Relaxed crystal structures

ScVO3 (P63mc), relaxed in r2SCAN+U:
{"group": "P6_3mc", "cell": {"a": 3.295, "c": 12.04}, "sites": [["Sc", "2a", 0, 0, 0], ["V", "2b", "1/3", "2/3", 0.2483], ["O", "2a", 0, 0, 0.2352], ["O", "2b", "1/3", "2/3", 0.0749], ["O", "2b", "1/3", "2/3", 0.4102]]}

MgV2O3 (Immm), relaxed in r2SCAN+U:
{"group": "Immm", "cell": {"a": 3.056, "b": 9.005, "c": 4.29}, "sites": [["Mg", "2a", 0, 0, 0], ["V", "4g", 0, 0.3305, 0], ["O", "2c", 0.5, 0.5, 0], ["O", "4h", 0, 0.3409, 0.5]]}
